Relaxed point defects in Mo2Zr3Si3 (P63/mcm)

Each is one defect in a periodic cell, named by the atoms that it adds and removes. Nearby atoms may have rearranged, and its site needn't be the most stable one. Unless it was free, the lattice is the bulk crystal's, which may come from another functional.

One interstitial He atom (HeMo4Si6Zr6), relaxed in r2SCAN with the lattice free:
17
Lattice="0 0 -5.3 -3.8807 -6.7219 0 -7.7617 0.0001 0" pbc="T T T"
Mo -7.76 -4.543 -5.221
Mo -3.879 -2.302 -5.221
Zr -4.863 -5.079 -3.894
Si -10.099 -4.113 -3.894
Si -6.218 -2.732 -3.894
Zr -8.744 -1.766 -3.894
Zr -5.791 -0.061 -3.894
Si -3.082 -0.061 -3.894
Mo -7.76 -4.542 -2.567
Mo -3.879 -2.302 -2.567
Zr -10.609 -4.997 -1.244
Si -5.394 -4.159 -1.244
Si -9.275 -2.686 -1.244
Zr -6.728 -1.848 -1.245
He -7.76 -0.061 -1.244
Si -4.729 -0.061 -1.244
Zr -2.061 -0.061 -1.244
